Relaxed structures: Pnma YCuS2(100) on P63/mmc MoS2(0001)

4 cells of YCuS2(100) on 12 of MoS2(0001), with [001] along [11-20]; the film is strained by +4.9% and +1.9% in the plane and −3.2% along its normal. The learned potential PET-MAD placed the film on the substrate, for up to three pairs of terminations. DFT then relaxed up to 6 Å on each side of the interface, with the rest of the substrate held and the rest of the film rigid, and the same atoms of each slab alone.

The interface (24 Cu, 48 Mo, 144 S and 24 Y atoms), relaxed in r2SCAN+rVV10:
240
Lattice="-6.3495 0 0 0 -16.4966 0 0 0 56" pbc="T T F"
S -4.763 -15.579 6.626
S -1.589 -15.579 6.626
S -3.176 -12.829 6.626
S -0.001 -12.829 6.626
S -4.763 -10.08 6.626
S -1.589 -10.08 6.626
S -3.176 -7.33 6.626
S -0.001 -7.33 6.626
S -4.763 -4.581 6.626
S -1.589 -4.581 6.626
S -3.176 -1.832 6.626
S -0.001 -1.832 6.626
Mo -3.177 -14.663 8.182
Mo -0.002 -14.663 8.182
Mo -4.764 -11.914 8.182
Mo -1.59 -11.914 8.182
Mo -3.177 -9.164 8.182
Mo -0.002 -9.164 8.182
Mo -4.764 -6.415 8.182
Mo -1.59 -6.415 8.182
Mo -3.177 -3.666 8.182
Mo -0.002 -3.666 8.182
Mo -4.764 -0.916 8.182
Mo -1.59 -0.916 8.182
S -4.764 -15.578 9.737
S -1.589 -15.578 9.737
S -3.177 -12.829 9.737
S -0.002 -12.829 9.737
S -4.764 -10.079 9.737
S -1.589 -10.079 9.737
S -3.177 -7.33 9.737
S -0.002 -7.33 9.737
S -4.764 -4.58 9.737
S -1.589 -4.58 9.737
S -3.177 -1.831 9.737
S -0.002 -1.831 9.737
S -3.175 -14.664 12.787
S 0 -14.664 12.787
S -4.762 -11.914 12.787
S -1.587 -11.914 12.787
S -3.175 -9.165 12.787
S 0 -9.165 12.787
S -4.762 -6.415 12.787
S -1.587 -6.415 12.787
S -3.175 -3.666 12.787
S 0 -3.666 12.787
S -4.762 -0.916 12.787
S -1.587 -0.916 12.787
Mo -4.762 -15.58 14.343
Mo -1.587 -15.58 14.343
Mo -3.175 -12.831 14.343
Mo 0 -12.831 14.343
Mo -4.762 -10.081 14.343
Mo -1.587 -10.081 14.343
Mo -3.175 -7.332 14.343
Mo 0 -7.332 14.343
Mo -4.762 -4.582 14.343
Mo -1.587 -4.582 14.343
Mo -3.175 -1.833 14.343
Mo 0 -1.833 14.343
S -3.175 -14.664 15.898
S 0 -14.664 15.898
S -4.762 -11.914 15.898
S -1.587 -11.914 15.898
S -3.175 -9.165 15.898
S 0 -9.165 15.898
S -4.762 -6.415 15.898
S -1.587 -6.415 15.898
S -3.175 -3.666 15.898
S 0 -3.666 15.898
S -4.762 -0.916 15.898
S -1.587 -0.916 15.898
S -4.762 -15.58 18.988
S -1.587 -15.58 18.988
S -3.175 -12.831 18.988
S 0 -12.831 18.988
S -4.762 -10.081 18.988
S -1.587 -10.081 18.988
S -3.175 -7.332 18.988
S 0 -7.332 18.988
S -4.762 -4.582 18.988
S -1.587 -4.582 18.988
S -3.175 -1.833 18.988
S 0 -1.833 18.988
Mo -3.175 -14.664 20.544
Mo 0 -14.664 20.544
Mo -4.762 -11.914 20.544
Mo -1.587 -11.914 20.544
Mo -3.175 -9.165 20.544
Mo 0 -9.165 20.544
Mo -4.762 -6.415 20.544
Mo -1.587 -6.415 20.544
Mo -3.175 -3.666 20.544
Mo 0 -3.666 20.544
Mo -4.762 -0.916 20.544
Mo -1.587 -0.916 20.544
S -4.762 -15.58 22.1
S -1.587 -15.58 22.1
S -3.175 -12.831 22.1
S 0 -12.831 22.1
S -4.762 -10.081 22.1
S -1.587 -10.081 22.1
S -3.175 -7.332 22.1
S 0 -7.332 22.1
S -4.762 -4.582 22.1
S -1.587 -4.582 22.1
S -3.175 -1.833 22.1
S 0 -1.833 22.1
S -6.342 -14.656 25.124
S -3.165 -14.653 25.132
S -6.343 -9.172 25.139
S -3.168 -9.18 25.144
S -4.758 -6.409 25.131
S -1.586 -6.408 25.128
S -3.17 -3.668 25.15
S -4.758 -0.929 25.141
S -1.581 -0.927 25.138
S -4.754 -11.915 25.157
S -1.581 -11.914 25.154
S -6.346 -3.666 25.151
Mo -4.753 -15.581 26.673
Mo -1.579 -15.581 26.677
Mo -6.344 -12.835 26.703
Mo -3.166 -12.834 26.708
Mo -4.757 -10.08 26.706
Mo -1.579 -10.08 26.706
Mo -6.348 -7.327 26.678
Mo -3.17 -7.337 26.677
Mo -4.757 -4.584 26.701
Mo -1.584 -4.586 26.704
Mo -6.347 -1.832 26.706
Mo -3.168 -1.835 26.7
S -6.336 -14.682 28.208
S -6.34 -9.14 28.23
S -4.751 -6.429 28.242
S -1.595 -6.428 28.233
S -1.589 -0.905 28.245
S -3.167 -14.676 28.252
S -4.756 -11.919 28.276
S -1.58 -11.917 28.266
S -3.169 -9.158 28.264
S -6.342 -3.671 28.255
S -3.172 -3.668 28.27
S -4.753 -0.904 28.253
S -0.343 -14.184 31.236
S -0.334 -10.08 31.22
S -0.268 -5.939 31.181
S -0.29 -1.814 31.195
Y -5.359 -16.245 32.148
Y -5.363 -12.129 32.136
Y -5.356 -8.016 32.138
Y -5.335 -3.872 32.133
S -3.604 -14.19 33.212
S -3.602 -10.068 33.211
S -3.588 -5.946 33.211
Cu -1.249 -5.912 33.223
S -3.593 -1.815 33.212
Cu -1.255 -1.791 33.241
Cu -1.261 -14.159 33.299
Cu -1.259 -10.067 33.283
Cu -2.773 -16.221 34.319
Cu -2.777 -12.103 34.32
Cu -2.772 -7.981 34.317
Cu -2.766 -3.857 34.32
S -0.419 -16.259 34.399
S -0.419 -12.127 34.408
S -0.417 -8.003 34.387
S -0.411 -3.883 34.378
Y -5.143 -14.191 35.542
Y -5.143 -10.068 35.541
Y -5.141 -5.944 35.536
Y -5.142 -1.821 35.54
S -3.686 -16.254 36.43
S -3.686 -12.13 36.43
S -3.686 -8.006 36.43
S -3.686 -3.882 36.43
S -0.511 -14.193 37.61
S -0.511 -10.069 37.61
S -0.511 -5.945 37.61
S -0.511 -1.821 37.61
Y -1.977 -16.258 38.508
Y -1.977 -12.134 38.508
Y -1.977 -8.01 38.508
Y -1.977 -3.886 38.508
Cu -5.868 -14.176 39.672
Cu -5.868 -10.051 39.672
Cu -5.868 -5.927 39.672
Cu -5.868 -1.803 39.672
S -3.522 -14.176 39.752
S -3.522 -10.052 39.752
S -3.522 -5.928 39.752
S -3.522 -1.804 39.752
S -0.369 -16.251 40.769
Cu -4.37 -16.238 40.843
Cu -4.37 -12.114 40.843
S -0.369 -12.127 40.769
Cu -4.37 -7.99 40.843
S -0.369 -8.002 40.769
Cu -4.37 -3.866 40.843
S -0.369 -3.878 40.769
Y -1.912 -14.167 42.013
Y -1.912 -10.043 42.013
Y -1.912 -5.919 42.013
Y -1.912 -1.795 42.013
S -3.382 -16.235 42.909
S -3.382 -12.111 42.909
S -3.382 -7.987 42.909
S -3.382 -3.863 42.909
S -0.206 -14.175 44.093
S -0.206 -10.051 44.093
S -0.206 -5.927 44.093
S -0.206 -1.802 44.093
Y -5.102 -16.237 44.977
Y -5.102 -12.113 44.977
Y -5.102 -7.989 44.977
Y -5.102 -3.864 44.977
S -3.497 -14.176 46.151
Cu -1.162 -14.174 46.192
S -3.497 -10.052 46.151
Cu -1.162 -10.05 46.192
S -3.497 -5.928 46.151
Cu -1.162 -5.926 46.192
S -3.497 -1.804 46.151
Cu -1.162 -1.801 46.192
S -0.338 -16.24 47.267
S -0.338 -12.115 47.267
S -0.338 -7.991 47.267
S -0.338 -3.867 47.267
Cu -2.684 -16.225 47.39
Cu -2.684 -12.101 47.39
Cu -2.684 -7.977 47.39
Cu -2.684 -3.853 47.39
Y -4.926 -14.178 48.363
Y -4.926 -10.054 48.363
Y -4.926 -5.93 48.363
Y -4.926 -1.806 48.363
S -3.722 -16.241 49.41
S -3.722 -12.117 49.41
S -3.722 -7.993 49.41
S -3.722 -3.869 49.41

The strained slab of Pnma YCuS2(100) alone (24 Cu, 48 S and 24 Y atoms), relaxed in r2SCAN+rVV10:
96
Lattice="-6.3495 0 0 0 -16.4966 0 0 0 32" pbc="T T F"
S -0.336 -14.133 6.855
S -0.336 -10.009 6.855
S -0.337 -5.885 6.856
S -0.336 -1.761 6.855
Y -5.419 -16.204 7.866
Y -5.418 -12.08 7.866
Y -5.419 -7.956 7.867
Y -5.419 -3.831 7.867
Cu -1.469 -13.773 8.777
Cu -1.467 -9.652 8.779
Cu -1.469 -5.525 8.778
Cu -1.468 -1.402 8.777
S -3.695 -14.222 8.915
S -3.695 -10.097 8.915
S -3.696 -5.973 8.915
S -3.695 -1.849 8.915
S -0.416 -16.298 10.147
S -0.416 -12.174 10.146
S -0.416 -8.05 10.147
S -0.416 -3.925 10.147
Cu -2.602 -15.726 10.258
Cu -2.602 -11.6 10.258
Cu -2.601 -7.473 10.26
Cu -2.603 -3.354 10.257
Y -5.181 -14.206 11.274
Y -5.181 -10.082 11.274
Y -5.182 -5.957 11.274
Y -5.181 -1.833 11.274
S -3.706 -16.254 12.178
S -3.706 -12.13 12.178
S -3.706 -8.006 12.178
S -3.706 -3.882 12.178
S -0.532 -14.194 13.359
S -0.532 -10.069 13.359
S -0.532 -5.945 13.359
S -0.532 -1.821 13.359
Y -1.997 -16.258 14.257
Y -1.997 -12.134 14.257
Y -1.997 -8.01 14.257
Y -1.997 -3.886 14.257
Cu -5.888 -14.176 15.421
Cu -5.888 -10.052 15.421
Cu -5.888 -5.928 15.421
Cu -5.888 -1.803 15.421
S -3.542 -14.176 15.5
S -3.542 -10.052 15.5
S -3.542 -5.928 15.5
S -3.542 -1.804 15.5
S -0.389 -16.251 16.518
S -0.389 -12.127 16.518
S -0.389 -8.003 16.518
S -0.389 -3.878 16.518
Cu -4.39 -16.238 16.591
Cu -4.39 -12.114 16.591
Cu -4.39 -7.99 16.591
Cu -4.39 -3.866 16.591
Y -1.932 -14.167 17.762
Y -1.932 -10.043 17.762
Y -1.932 -5.919 17.762
Y -1.932 -1.795 17.762
S -3.402 -16.235 18.657
S -3.402 -12.111 18.657
S -3.402 -7.987 18.657
S -3.402 -3.863 18.657
S -0.226 -14.175 19.841
S -0.226 -10.051 19.841
S -0.226 -5.927 19.841
S -0.226 -1.803 19.841
Y -5.122 -16.237 20.726
Y -5.122 -12.113 20.726
Y -5.122 -7.989 20.726
Y -5.122 -3.865 20.726
S -3.517 -14.177 21.9
Cu -1.182 -14.174 21.941
S -3.517 -10.053 21.9
Cu -1.182 -10.05 21.941
S -3.517 -5.928 21.9
Cu -1.182 -5.926 21.941
S -3.517 -1.804 21.9
Cu -1.182 -1.801 21.941
S -0.358 -16.24 23.016
S -0.358 -12.116 23.016
S -0.358 -7.992 23.016
S -0.358 -3.867 23.016
Cu -2.704 -16.225 23.139
Cu -2.704 -12.101 23.139
Cu -2.704 -7.977 23.139
Cu -2.704 -3.853 23.139
Y -4.946 -14.178 24.112
Y -4.946 -10.054 24.112
Y -4.946 -5.93 24.112
Y -4.946 -1.806 24.112
S -3.742 -16.241 25.159
S -3.742 -12.117 25.159
S -3.742 -7.993 25.159
S -3.742 -3.869 25.159
